Relaxed point defects in PbS2Ge (Pmn21)

Each is one defect in a periodic cell, named by the atoms that it adds and removes. Nearby atoms may have rearranged, and its site needn't be the most stable one. Unless it was free, the lattice is the bulk crystal's, which may come from another functional.

One S vacancy (Ge12Pb12S23, charge +2), relaxed in r2SCAN+rVV10:
47
Lattice="3.8962 0 -8.6949 7.7923 0 8.6949 0 -11.0947 4.3474" pbc="T T T"
S 3.88 -1.244 -4.729
Pb 3.928 -9.609 -4.428
Ge 3.924 -4.289 -3.274
S 3.918 -6.621 -2.623
S 5.926 -9.941 -2.474
Pb 1.808 -1.501 -2.412
Pb 5.73 -1.389 -2.319
Ge 1.968 -6.837 -1.106
Ge 5.831 -6.826 -1.064
S 2.003 -4.517 -0.473
S 5.888 -4.508 -0.463
S 7.603 -1.259 -0.219
Pb 3.904 -9.578 -0.108
Pb 7.771 -9.542 0.055
Ge 3.937 -4.325 1.055
Ge 7.831 -4.277 1.074
S 3.923 -6.605 1.726
S 7.808 -6.615 1.745
S 2.041 -9.938 1.938
S 9.732 -9.908 1.967
S 5.728 -9.834 1.992
Pb 9.691 -1.502 2.016
Pb 1.914 -1.553 2.143
Pb 5.791 -1.517 2.301
Ge 5.883 -6.791 3.24
Ge 1.952 -6.789 3.258
Ge 9.755 -6.839 3.291
S 2.014 -4.492 3.894
S 5.897 -4.479 3.884
S 9.779 -4.518 3.891
S 7.779 -1.234 4.154
Pb 7.777 -9.607 4.304
S 3.724 -1.257 4.326
Pb 3.939 -9.111 4.496
Ge 3.954 -4.258 5.405
Ge 7.844 -4.304 5.427
S 3.924 -6.601 6.144
S 7.804 -6.616 6.088
S 9.729 -9.896 6.241
S 5.785 -9.94 6.355
Pb 5.743 -1.537 6.548
Ge 5.879 -6.819 7.652
S 5.906 -4.508 8.265
S 7.832 -1.262 8.425
Pb 7.825 -9.545 8.709
Ge 7.861 -4.281 9.763
S 7.826 -6.614 10.462

One S vacancy (Ge12Pb12S23, charge -2), relaxed in r2SCAN+rVV10:
47
Lattice="3.8962 0 -8.6949 7.7923 0 8.6949 0 -11.0947 4.3474" pbc="T T T"
S 3.878 -1.27 -4.612
Pb 3.899 -9.642 -4.497
Ge 3.922 -4.895 -3.23
S 5.836 -9.867 -2.482
Pb 1.948 -1.595 -2.256
Pb 5.803 -1.57 -2.274
Ge 2.121 -6.69 -0.985
Ge 5.09 -6.623 -0.73
S 5.922 -4.414 -0.377
S 3.877 -1.162 -0.301
S 7.775 -1.222 -0.271
S 1.883 -4.474 -0.231
Pb 3.89 -9.674 -0.104
Pb 7.778 -9.493 -0.134
Ge 7.867 -4.314 1.086
Ge 3.904 -4.257 1.236
S 4.135 -6.613 1.551
S 7.856 -6.63 1.695
S 1.948 -9.954 1.892
S 5.851 -9.886 1.871
S 9.739 -9.866 1.861
Pb 1.929 -1.476 2.089
Pb 5.795 -1.464 2.084
Pb 9.679 -1.509 2.091
Ge 5.949 -6.817 3.177
Ge 9.715 -6.815 3.363
S 2.281 -4.465 3.83
S 6.03 -4.501 3.783
Ge 1.338 -6.651 3.95
S 9.782 -4.524 4.015
S 7.761 -1.188 4.06
S 3.874 -1.14 4.068
Pb 7.792 -9.585 4.227
Pb 3.856 -9.464 4.199
Ge 4.095 -4.347 5.372
Ge 7.844 -4.283 5.433
S 4.13 -6.585 6.028
S 7.926 -6.566 6.104
S 5.838 -9.853 6.205
S 9.742 -9.875 6.232
Pb 5.794 -1.514 6.411
Ge 5.902 -6.829 7.543
S 5.958 -4.523 8.289
S 7.769 -1.261 8.406
Pb 7.827 -9.515 8.59
Ge 7.724 -4.278 9.931
S 7.735 -6.585 10.638

One S vacancy (Ge12Pb12S23, charge -1, atomic moments summing to 0.5 μB), relaxed in r2SCAN+rVV10:
47
Lattice="3.8962 0 -8.6949 7.7923 0 8.6949 0 -11.0947 4.3474" pbc="T T T"
S 3.874 -1.272 -4.614
Pb 3.894 -9.661 -4.475
Ge 3.987 -4.807 -3.384
S 5.841 -9.851 -2.463
Pb 1.957 -1.57 -2.252
Pb 5.82 -1.526 -2.277
Ge 1.987 -6.737 -0.923
Ge 5.07 -6.7 -0.59
S 5.865 -4.466 -0.392
S 1.962 -4.484 -0.299
S 3.891 -1.194 -0.276
S 7.778 -1.216 -0.27
Pb 3.884 -9.695 -0.092
Pb 7.785 -9.516 -0.13
Ge 7.845 -4.325 1.105
Ge 3.946 -4.213 1.193
S 4.121 -6.585 1.65
S 7.832 -6.636 1.689
S 1.954 -9.944 1.914
S 5.85 -9.867 1.882
S 9.745 -9.873 1.876
Pb 1.936 -1.458 2.084
Pb 5.816 -1.459 2.094
Pb 9.693 -1.501 2.082
Ge 5.955 -6.819 3.231
Ge 9.763 -6.798 3.315
S 6.03 -4.484 3.839
S 9.818 -4.469 3.849
Ge 1.343 -6.706 3.879
S 2.103 -4.446 3.886
S 3.889 -1.155 4.075
S 7.778 -1.198 4.079
Pb 7.804 -9.586 4.237
Pb 3.861 -9.493 4.221
Ge 4.059 -4.337 5.416
Ge 7.909 -4.239 5.39
S 4.09 -6.584 6.011
S 7.947 -6.553 6.123
S 5.853 -9.851 6.231
S 9.746 -9.886 6.241
Pb 5.801 -1.511 6.427
Ge 5.863 -6.824 7.528
S 5.933 -4.505 8.277
S 7.775 -1.273 8.413
Pb 7.821 -9.555 8.611
Ge 7.754 -4.286 9.871
S 7.757 -6.613 10.542

One Pb vacancy (Ge12Pb11S24, charge -2), relaxed in r2SCAN+rVV10:
47
Lattice="3.8962 0 -8.6949 7.7923 0 8.6949 0 -11.0947 4.3474" pbc="T T T"
S 3.863 -1.211 -4.546
Ge 3.941 -4.3 -3.256
S 3.915 -6.656 -2.631
S 5.793 -9.864 -2.368
Pb 1.91 -1.473 -2.25
Pb 5.792 -1.45 -2.2
Ge 5.839 -6.88 -1.101
Ge 1.954 -6.824 -1.081
S 2.063 -4.466 -0.575
S 5.89 -4.53 -0.474
S 3.833 -1.223 -0.217
S 7.741 -1.229 -0.187
Pb 3.87 -9.578 -0.043
Pb 7.807 -9.589 -0.048
Ge 3.927 -4.267 1.028
Ge 7.845 -4.279 1.052
S 3.892 -6.595 1.726
S 7.82 -6.61 1.739
S 5.838 -9.853 1.944
S 1.909 -9.898 1.977
S 9.762 -9.927 2.006
Pb 5.794 -1.471 2.137
Pb 1.909 -1.395 2.164
Pb 9.667 -1.41 2.181
Ge 5.843 -6.864 3.222
Ge 1.864 -6.915 3.257
Ge 9.845 -6.927 3.265
S 9.796 -4.551 3.926
S 1.985 -4.549 3.925
S 5.886 -4.534 3.898
S 3.855 -1.227 4.146
S 7.714 -1.23 4.161
Pb 7.936 -9.579 4.331
Pb 3.773 -9.564 4.362
Ge 3.912 -4.291 5.415
Ge 7.86 -4.282 5.395
S 3.908 -6.629 6.121
S 7.801 -6.611 6.123
S 5.831 -9.876 6.285
S 9.756 -9.871 6.345
Pb 5.763 -1.486 6.456
Ge 5.871 -6.826 7.66
S 5.828 -4.485 8.166
S 7.753 -1.56 8.473
Pb 7.811 -9.548 8.708
Ge 7.845 -3.725 9.465
S 7.8 -6.648 10.503

One Ge vacancy (Ge11Pb12S24, charge -2), relaxed in r2SCAN+rVV10:
47
Lattice="3.8962 0 -8.6949 7.7923 0 8.6949 0 -11.0947 4.3474" pbc="T T T"
S 3.836 -1.22 -4.592
Pb 3.9 -9.486 -4.347
S 3.87 -6.552 -2.484
S 5.853 -9.908 -2.437
Pb 5.785 -1.582 -2.232
Pb 1.879 -1.537 -2.215
Ge 2.008 -6.826 -1.066
Ge 5.747 -6.794 -1.045
S 5.885 -4.509 -0.362
S 1.959 -4.515 -0.323
S 3.855 -1.202 -0.269
S 7.734 -1.202 -0.26
Pb 3.895 -9.599 -0.088
Pb 7.807 -9.562 -0.07
Ge 7.818 -4.35 1.188
Ge 3.918 -4.334 1.204
S 3.931 -6.693 1.674
S 7.815 -6.692 1.721
S 1.933 -9.904 1.909
S 5.84 -9.929 1.896
S 9.735 -9.899 1.916
Pb 1.866 -1.536 2.137
Pb 5.771 -1.508 2.109
Pb 9.673 -1.532 2.124
Ge 5.861 -6.903 3.179
Ge 2.008 -6.736 3.353
Ge 9.723 -6.695 3.411
S 5.899 -4.559 3.729
S 2.204 -4.459 3.754
S 9.603 -4.429 3.8
S 3.851 -1.21 4.1
S 7.732 -1.193 4.088
Pb 3.894 -9.565 4.273
Pb 7.806 -9.567 4.264
Ge 3.974 -4.269 5.277
Ge 7.813 -4.257 5.292
S 3.936 -6.575 6.11
S 7.789 -6.572 6.1
S 5.84 -9.889 6.236
S 9.718 -9.901 6.266
Pb 5.805 -1.532 6.495
Ge 5.85 -6.803 7.603
S 5.907 -4.522 8.356
S 7.752 -1.16 8.458
Pb 7.794 -9.538 8.65
Ge 7.839 -4.298 9.871
S 7.809 -6.581 10.593

One interstitial S atom (Ge12Pb12S25, charge -2), loosely relaxed in r2SCAN+rVV10:
49
Lattice="3.8962 0 -8.6949 7.7923 0 8.6949 0 -11.0947 4.3474" pbc="T T T"
S 5.905 -4.504 -4.6
S 3.758 -1.3 -4.511
Pb 3.834 -9.568 -4.302
Ge 3.796 -4.252 -3.358
S 3.836 -6.672 -2.664
Ge 7.392 -4.45 -2.669
S 5.789 -9.891 -2.313
S 7.248 -6.759 -2.249
Pb 1.792 -1.514 -2.129
Pb 5.697 -1.494 -2.117
Ge 2.119 -6.895 -1.027
Ge 5.42 -6.952 -0.9
S 2.192 -4.562 -0.401
S 5.519 -4.602 -0.413
S 3.736 -1.136 -0.176
S 7.651 -1.16 -0.149
Pb 3.809 -9.635 0.004
Pb 7.722 -9.584 0.055
Ge 7.731 -4.365 0.701
Ge 0.352 -4.271 1.101
S 8.348 -6.653 1.263
Ge 3.928 -4.265 1.305
S 1.863 -9.893 1.976
S 5.762 -9.855 2.014
S 9.716 -9.931 2.012
S 3.904 -6.558 2.014
Pb 9.576 -1.608 2.196
Pb 1.838 -1.539 2.245
Pb 5.685 -1.339 2.213
S 6.603 -4.206 2.744
Ge 9.939 -6.762 3.051
Ge 6.202 -6.481 3.066
Ge 1.97 -6.819 3.438
S 10 -4.491 3.662
S 7.658 -1.105 4.17
Pb 3.789 -9.509 4.341
Pb 7.781 -9.497 4.295
S 3.812 -1.258 4.279
S 5.617 -5.354 5.27
Ge 7.746 -4.383 5.901
S 8.255 -6.711 6.061
S 9.662 -9.951 6.346
S 5.778 -9.643 6.284
Pb 5.708 -1.539 6.582
Ge 5.933 -6.772 7.264
S 6.56 -4.464 8.104
S 7.707 -1.205 8.6
Pb 7.751 -9.511 8.695
S 8.09 -6.611 10.399

One interstitial Pb atom (Ge12Pb13S24, charge +4), loosely relaxed in r2SCAN+rVV10:
49
Lattice="3.8962 0 -8.6949 7.7923 0 8.6949 0 -11.0947 4.3474" pbc="T T T"
S 5.836 -4.563 -4.625
S 3.893 -1.18 -4.47
Pb 3.918 -9.581 -4.294
Ge 3.854 -4.387 -3.144
S 3.877 -6.697 -2.479
S 5.841 -9.896 -2.31
Pb 5.757 -1.771 -2.276
Pb 1.809 -1.5 -2.298
Ge 5.718 -6.844 -0.941
Ge 2.122 -6.784 -0.756
S 6.003 -4.395 -0.68
S 2.001 -4.375 -0.535
S 3.846 -1.169 -0.309
S 7.697 -1.011 -0.225
Pb 3.829 -9.551 -0.079
Pb 7.88 -9.495 -0.066
Ge 3.963 -3.842 0.78
Ge 7.915 -4.094 0.898
S 7.945 -6.488 1.441
S 3.911 -6.298 1.556
Pb 5.784 -0.977 1.638
S 1.906 -9.895 1.96
S 9.734 -9.785 2.026
S 5.898 -9.225 2.18
Pb 1.894 -1.495 2.232
Pb 9.697 -1.522 2.208
Ge 5.92 -7.017 2.358
Ge 1.965 -6.797 3.199
Ge 9.838 -6.85 3.175
Pb 5.584 -3.072 3.824
S 9.772 -4.588 3.975
S 7.66 -1.208 4.12
Pb 3.725 -9.412 4.304
S 5.988 -5.989 4.322
S 3.745 -1.077 4.275
Pb 7.951 -9.299 4.418
Ge 7.864 -4.703 5.459
Ge 3.699 -4.684 5.728
S 5.806 -9.532 6.24
S 9.773 -9.923 6.433
S 3.728 -6.885 6.364
S 8.067 -6.79 6.47
Pb 5.847 -1.348 6.67
Ge 5.941 -6.824 7.803
S 5.93 -4.424 8.132
S 7.766 -1.246 8.581
Pb 7.79 -9.518 8.717
Ge 7.849 -4.092 9.684
S 7.852 -6.514 10.39

One interstitial Pb atom (Ge12Pb13S24, charge +2), loosely relaxed in r2SCAN+rVV10:
49
Lattice="3.8962 0 -8.6949 7.7923 0 8.6949 0 -11.0947 4.3474" pbc="T T T"
Pb 3.833 -9.575 -4.382
S 3.87 -1.321 -4.409
Ge 4.046 -4.296 -3.138
S 3.948 -6.685 -2.521
S 5.847 -9.743 -2.339
Pb 1.808 -1.536 -2.157
Pb 5.786 -1.615 -2.022
Ge 5.887 -7.579 -1.52
Ge 1.997 -6.819 -0.972
S 1.907 -4.436 -0.659
S 3.768 -1.351 -0.126
S 7.788 -1.325 -0.092
S 5.864 -4.684 -0.014
Pb 7.898 -9.768 0.102
Pb 3.837 -9.747 0.093
Ge 5.845 -6.883 1.033
Ge 3.753 -4.212 1.096
Ge 8 -4.205 1.22
S 3.355 -6.615 1.364
S 8.318 -6.563 1.62
S 1.874 -9.882 1.988
S 9.774 -9.924 2.038
S 5.864 -9.951 2.068
Pb 5.816 -1.529 2.183
Pb 1.818 -1.768 2.325
Pb 9.697 -1.564 2.267
Ge 1.862 -6.871 3.204
Ge 9.937 -6.795 3.346
S 1.999 -4.516 3.944
S 5.813 -4.382 3.913
S 9.902 -4.491 4.073
Pb 3.842 -9.794 4.232
Pb 5.683 -7.051 4.202
S 3.834 -1.398 4.225
S 7.725 -1.19 4.165
Pb 7.877 -9.723 4.392
Ge 3.927 -3.84 5.306
Ge 7.834 -4.266 5.49
S 7.706 -6.587 6.09
S 5.792 -9.882 6.297
S 9.772 -9.933 6.401
S 3.911 -6.499 6.375
Pb 5.885 -1.539 6.628
Ge 5.847 -6.758 7.905
S 5.989 -4.386 8.24
Pb 7.781 -9.56 8.59
S 7.786 -1.209 8.622
Ge 7.898 -4.185 9.674
S 7.813 -6.549 10.404

One interstitial Pb atom (Ge12Pb13S24, charge +1, atomic moments summing to 0.6 μB), loosely relaxed in r2SCAN+rVV10:
49
Lattice="3.8962 0 -8.6949 7.7923 0 8.6949 0 -11.0947 4.3474" pbc="T T T"
S 5.833 -4.521 -4.492
S 3.863 -1.229 -4.464
Pb 3.823 -9.638 -4.425
Ge 3.763 -4.319 -3.073
S 3.441 -6.654 -2.615
S 5.809 -9.666 -2.354
Ge 5.847 -7.341 -2.389
Pb 1.879 -1.575 -2.081
Pb 5.779 -1.572 -2.08
Ge 1.793 -6.846 -0.964
S 1.954 -4.521 -0.259
S 5.81 -4.527 -0.141
S 7.745 -1.329 -0.12
Pb 7.836 -9.671 0.012
S 3.812 -1.321 -0.045
Pb 3.849 -9.627 0.078
Ge 5.837 -6.814 0.148
Ge 7.959 -4.249 1.244
Ge 3.792 -4.311 1.325
S 8.028 -6.612 1.662
S 3.686 -6.66 1.933
S 5.847 -9.924 2.026
S 9.719 -9.943 2.014
S 1.925 -9.929 2.055
Pb 5.804 -1.559 2.282
Pb 9.689 -1.54 2.273
Pb 1.872 -1.783 2.371
Ge 9.791 -6.8 3.387
Ge 1.854 -6.772 3.466
Pb 5.923 -7.074 3.598
S 9.753 -4.433 3.917
S 5.974 -4.346 3.937
S 3.816 -1.266 4.242
Pb 3.903 -9.768 4.313
S 7.768 -1.271 4.261
Pb 7.858 -9.744 4.433
Ge 7.841 -4.108 5.443
Ge 4.106 -4.276 5.55
S 4.387 -6.622 6.087
S 7.83 -6.499 6.12
S 5.846 -9.924 6.395
S 9.75 -9.916 6.396
Pb 5.814 -1.568 6.613
Ge 6.071 -6.795 7.722
S 6.002 -4.443 8.394
S 7.78 -1.24 8.603
Pb 7.791 -9.621 8.708
Ge 7.851 -4.24 9.935
S 7.807 -6.577 10.624

One interstitial Ge atom (Ge13Pb12S24, charge +4), loosely relaxed in r2SCAN+rVV10:
49
Lattice="3.8962 0 -8.6949 7.7923 0 8.6949 0 -11.0947 4.3474" pbc="T T T"
S 3.83 -1.211 -4.586
Pb 3.905 -9.572 -4.438
Ge 3.896 -4.393 -3.333
S 3.873 -6.651 -2.601
S 5.866 -9.932 -2.491
Pb 1.902 -1.481 -2.214
Pb 5.485 -2.094 -2.147
Ge 5.812 -6.746 -1.112
Ge 1.981 -6.787 -0.961
Pb 7.772 -9.221 -0.646
S 7.719 -1.16 -0.545
S 2.01 -4.487 -0.378
S 5.831 -4.49 -0.368
S 9.776 -4.472 -0.288
Pb 3.882 -9.603 -0.176
S 3.85 -1.263 -0.239
Ge 3.881 -4.292 1.185
Ge 7.773 -4.265 1.167
S 3.919 -6.648 1.748
S 7.792 -6.575 1.674
S 1.937 -9.86 1.912
S 5.951 -9.753 1.887
Ge 7.771 -10.971 1.983
S 9.65 -9.81 1.99
Pb 1.847 -1.547 2.161
Pb 9.668 -1.536 2.224
Pb 5.782 -1.507 2.284
Ge 5.866 -6.801 3.235
Ge 9.726 -6.835 3.173
Ge 1.974 -6.903 3.261
S 5.915 -4.469 3.841
S 9.797 -4.505 3.809
S 1.958 -4.55 3.862
Pb 3.941 -9.652 4.137
S 7.708 -1.247 4.178
S 3.856 -1.047 4.367
Pb 7.871 -9.026 4.654
Ge 7.883 -4.255 5.304
Ge 3.915 -4.313 5.356
S 3.918 -6.582 6.068
S 5.867 -9.918 6.232
S 7.817 -6.523 6.221
S 9.734 -9.901 6.356
Pb 6.113 -2.077 6.698
Ge 5.839 -6.734 7.664
Pb 7.814 -9.621 8.595
S 7.815 -1.208 8.603
Ge 7.898 -4.324 9.882
S 7.806 -6.661 10.411

One interstitial Ge atom (Ge13Pb12S24, charge +2), loosely relaxed in r2SCAN+rVV10:
49
Lattice="3.8962 0 -8.6949 7.7923 0 8.6949 0 -11.0947 4.3474" pbc="T T T"
S 3.823 -1.226 -4.532
Pb 3.912 -9.514 -4.245
Ge 3.96 -4.256 -3.348
S 3.948 -6.598 -2.581
S 5.877 -9.919 -2.307
Pb 1.922 -1.544 -2.13
Pb 5.716 -1.535 -2.135
Ge 1.928 -6.804 -1.092
Ge 5.91 -6.815 -1.102
S 1.96 -4.517 -0.494
S 5.907 -4.517 -0.465
S 3.812 -1.186 -0.194
Pb 3.886 -9.587 -0.058
S 7.682 -1.148 -0.128
S 9.823 -4.676 -0.024
Pb 7.714 -9.549 0.194
Ge 3.909 -4.324 1.002
Ge 7.726 -4.331 1.158
S 3.886 -6.66 1.661
S 7.786 -6.664 1.796
S 1.954 -9.931 2.005
S 5.79 -9.898 2.014
S 9.753 -9.875 2.022
Pb 5.72 -1.551 1.993
Pb 1.808 -1.534 2.133
Pb 9.735 -1.525 2.053
Ge 5.806 -6.823 3.218
Ge 2.023 -6.856 3.271
Ge 9.797 -6.807 3.297
S 5.822 -4.372 3.401
S 9.98 -4.453 3.711
S 1.893 -4.484 3.758
S 3.856 -1.411 4.138
S 7.671 -1.401 4.087
Pb 7.835 -9.491 4.34
Pb 3.835 -9.504 4.363
Ge 7.781 -3.65 4.761
Ge 3.941 -3.671 4.851
S 7.611 -6.66 6.192
S 4.135 -6.612 6.201
S 5.841 -9.863 6.286
S 9.693 -9.906 6.35
Ge 5.944 -4.839 6.391
Pb 5.767 -1.441 6.711
Ge 5.845 -7.731 7.444
S 7.768 -1.182 8.548
Pb 7.891 -9.568 8.84
Ge 7.985 -4.348 9.924
S 7.911 -6.72 10.477

S in place of one Pb atom (Ge12Pb11S25, charge +2), relaxed in r2SCAN+rVV10:
48
Lattice="3.8962 0 -8.6949 7.7923 0 8.6949 0 -11.0947 4.3474" pbc="T T T"
S 3.826 -1.184 -4.514
S 3.879 -10.109 -3.868
Ge 3.942 -4.281 -3.23
S 5.542 -9.947 -2.648
S 3.928 -6.611 -2.637
Pb 1.916 -1.422 -2.269
Pb 5.776 -1.565 -2.122
Ge 1.984 -6.809 -1.108
Ge 5.854 -6.803 -1.1
S 1.995 -4.504 -0.463
S 5.882 -4.5 -0.432
S 3.788 -1.197 -0.223
S 7.812 -1.162 -0.248
Pb 7.827 -9.491 -0.023
Pb 3.872 -9.511 0.101
Ge 3.935 -4.275 1.078
Ge 7.843 -4.304 1.077
S 3.915 -6.59 1.75
S 7.813 -6.607 1.749
S 9.749 -9.798 1.829
S 5.857 -9.897 1.984
S 1.891 -9.806 1.959
Pb 5.779 -1.425 2.062
Pb 1.891 -1.745 2.321
Pb 9.667 -1.732 2.252
Ge 9.766 -6.854 3.295
Ge 1.96 -6.85 3.291
Ge 5.858 -6.785 3.279
S 2.005 -4.493 3.935
S 5.895 -4.476 3.898
S 9.793 -4.505 3.933
S 7.753 -1.122 4.037
S 3.849 -1.122 4.102
Pb 3.909 -9.563 4.174
Pb 7.761 -9.542 4.189
Ge 3.956 -4.272 5.433
Ge 7.836 -4.274 5.441
S 10.002 -9.927 6.063
S 3.916 -6.586 6.073
S 7.82 -6.603 6.073
S 5.826 -9.807 6.202
Pb 5.718 -1.435 6.384
Ge 5.866 -6.83 7.577
S 5.914 -4.506 8.243
S 7.73 -0.988 8.56
Pb 7.791 -9.501 8.662
Ge 7.84 -4.338 9.764
S 7.819 -6.608 10.445

S in place of one Pb atom (Ge12Pb11S25, charge +1, atomic moments summing to 0.7 μB), loosely relaxed in r2SCAN+rVV10:
48
Lattice="3.8962 0 -8.6949 7.7923 0 8.6949 0 -11.0947 4.3474" pbc="T T T"
S 3.857 -1.232 -4.572
S 4.221 -10.117 -4.099
Ge 3.919 -4.299 -3.233
S 5.678 -9.991 -2.696
S 3.9 -6.624 -2.613
Pb 1.941 -1.425 -2.351
Pb 5.795 -1.519 -2.171
Ge 1.948 -6.836 -1.101
Ge 5.832 -6.798 -1.064
S 1.963 -4.506 -0.446
S 5.866 -4.488 -0.432
S 3.794 -1.213 -0.262
S 7.769 -1.199 -0.22
Pb 3.922 -9.575 -0.079
Pb 7.861 -9.476 0.056
Ge 3.912 -4.293 1.063
Ge 7.833 -4.257 1.108
S 1.987 -9.822 1.793
S 3.888 -6.598 1.754
S 7.801 -6.582 1.785
S 9.739 -9.821 1.936
S 5.848 -9.878 1.965
Pb 5.764 -1.424 2.071
Pb 9.626 -1.469 2.156
Pb 1.922 -1.787 2.298
Ge 1.953 -6.885 3.305
Ge 5.843 -6.793 3.284
Ge 9.74 -6.847 3.345
S 1.997 -4.519 3.948
S 5.873 -4.473 3.907
S 9.77 -4.495 3.928
Pb 3.97 -9.567 4.11
S 7.693 -1.185 4.083
S 3.832 -1.123 4.108
Pb 7.874 -9.549 4.318
Ge 3.944 -4.273 5.448
Ge 7.818 -4.249 5.437
S 3.899 -6.58 6.107
S 7.789 -6.584 6.082
S 5.769 -9.822 6.214
S 9.684 -9.849 6.366
Pb 5.717 -1.406 6.386
Ge 5.85 -6.825 7.604
S 5.898 -4.499 8.292
S 7.818 -0.996 8.52
Pb 7.815 -9.532 8.572
Ge 7.817 -4.35 9.824
S 7.798 -6.632 10.491

Pb in place of one S atom (Ge12Pb13S23, charge -2), loosely relaxed in r2SCAN+rVV10:
48
Lattice="3.8962 0 -8.6949 7.7923 0 8.6949 0 -11.0947 4.3474" pbc="T T T"
S 3.839 -1.127 -4.638
Pb 3.928 -9.674 -4.447
Ge 3.992 -4.165 -3.253
Pb 3.913 -6.855 -2.732
S 5.901 -9.953 -2.411
Pb 5.731 -1.553 -2.272
Pb 1.92 -1.541 -2.26
Ge 1.743 -6.852 -1.039
Ge 6.069 -6.828 -1.005
S 5.989 -4.513 -0.36
S 1.909 -4.552 -0.339
S 3.839 -1.192 -0.275
S 7.719 -1.202 -0.253
Pb 3.926 -9.51 -0.132
Pb 7.799 -9.537 -0.067
Ge 3.95 -4.371 1.122
Ge 7.867 -4.273 1.176
S 3.947 -6.637 1.769
S 7.839 -6.586 1.834
S 1.94 -9.908 1.869
S 5.831 -9.881 1.886
S 9.754 -9.906 1.955
Pb 1.895 -1.541 2.149
Pb 5.769 -1.505 2.112
Pb 9.65 -1.548 2.108
Ge 5.88 -6.821 3.23
Ge 1.821 -6.785 3.397
Ge 9.83 -6.709 3.478
S 5.888 -4.463 3.811
S 2.064 -4.443 3.872
S 9.74 -4.367 3.951
S 3.858 -1.254 4.132
S 7.719 -1.269 4.099
Pb 3.916 -9.56 4.248
Pb 7.807 -9.569 4.237
Ge 3.983 -4.201 5.34
Ge 7.783 -4.181 5.371
S 4.013 -6.543 6.067
S 7.713 -6.541 6.053
S 5.832 -9.884 6.237
S 9.708 -9.928 6.245
Pb 5.765 -1.521 6.484
Ge 5.857 -6.802 7.581
S 5.909 -4.511 8.331
S 7.752 -1.351 8.47
Pb 7.818 -9.562 8.599
Ge 7.821 -4.192 9.83
S 7.751 -6.566 10.598

Pb in place of one S atom (Ge12Pb13S23, charge -1, atomic moments summing to 0.5 μB), loosely relaxed in r2SCAN+rVV10:
48
Lattice="3.8962 0 -8.6949 7.7923 0 8.6949 0 -11.0947 4.3474" pbc="T T T"
S 3.851 -1.23 -4.61
Pb 3.902 -9.676 -4.484
Ge 3.965 -4.006 -3.49
Pb 3.915 -6.69 -2.668
S 5.862 -9.889 -2.404
Pb 1.923 -1.54 -2.219
Pb 5.796 -1.51 -2.212
Ge 1.705 -6.899 -1.038
Ge 6.094 -6.868 -0.985
S 1.912 -4.58 -0.356
S 5.972 -4.554 -0.355
S 3.855 -1.19 -0.244
S 7.736 -1.213 -0.242
Pb 3.913 -9.563 -0.083
Pb 7.807 -9.552 -0.082
Ge 3.945 -4.401 1.117
Ge 7.861 -4.299 1.176
S 3.914 -6.671 1.809
S 1.936 -9.923 1.914
S 5.84 -9.889 1.904
S 7.849 -6.614 1.856
S 9.747 -9.909 1.965
Pb 1.924 -1.5 2.111
Pb 5.781 -1.523 2.123
Pb 9.661 -1.518 2.115
Ge 5.871 -6.828 3.27
Ge 1.812 -6.748 3.421
Ge 9.83 -6.725 3.45
S 5.878 -4.462 3.817
S 2.065 -4.399 3.799
S 9.724 -4.374 3.853
S 3.859 -1.255 4.132
S 7.744 -1.284 4.121
Pb 3.912 -9.553 4.268
Pb 7.799 -9.571 4.264
Ge 3.98 -4.19 5.347
Ge 7.78 -4.181 5.363
S 4.003 -6.538 6.05
S 7.706 -6.549 6.023
S 5.838 -9.898 6.262
S 9.72 -9.897 6.268
Pb 5.78 -1.522 6.48
Ge 5.856 -6.807 7.561
S 5.907 -4.514 8.326
S 7.768 -1.298 8.45
Pb 7.798 -9.587 8.617
Ge 7.82 -4.252 9.83
S 7.764 -6.594 10.571

Ge in place of one S atom (Ge13Pb12S23, charge -2), relaxed in r2SCAN+rVV10:
48
Lattice="3.8962 0 -8.6949 7.7923 0 8.6949 0 -11.0947 4.3474" pbc="T T T"
S 3.838 -1.126 -4.626
Pb 3.923 -9.574 -4.364
Ge 3.957 -4.283 -3.189
Ge 3.917 -6.737 -2.806
S 5.885 -9.927 -2.414
Pb 5.73 -1.57 -2.257
Pb 1.899 -1.528 -2.233
Ge 1.956 -6.901 -1.2
Ge 5.864 -6.874 -1.169
S 1.972 -4.579 -0.384
S 5.926 -4.547 -0.399
S 3.842 -1.19 -0.267
S 7.719 -1.199 -0.254
Pb 3.909 -9.495 -0.085
Pb 7.792 -9.525 -0.049
Ge 3.951 -4.363 1.115
Ge 7.825 -4.322 1.135
S 3.925 -6.632 1.814
S 7.83 -6.603 1.833
S 1.943 -9.897 1.882
S 5.825 -9.9 1.891
S 9.752 -9.884 1.937
Pb 5.77 -1.498 2.129
Pb 9.658 -1.533 2.107
Pb 1.888 -1.531 2.15
Ge 5.871 -6.817 3.25
Ge 1.822 -6.761 3.461
Ge 9.871 -6.724 3.492
S 5.901 -4.473 3.86
S 2.055 -4.431 3.924
S 9.745 -4.388 3.946
S 3.854 -1.213 4.125
S 7.729 -1.215 4.092
Pb 7.802 -9.571 4.234
Pb 3.915 -9.56 4.25
Ge 3.98 -4.235 5.39
Ge 7.809 -4.231 5.405
S 7.759 -6.574 6.045
S 3.972 -6.571 6.058
S 5.833 -9.876 6.238
S 9.705 -9.908 6.246
Pb 5.778 -1.494 6.487
Ge 5.861 -6.823 7.579
S 5.912 -4.527 8.299
S 7.744 -1.29 8.476
Pb 7.819 -9.532 8.63
Ge 7.863 -4.232 9.783
S 7.79 -6.57 10.59
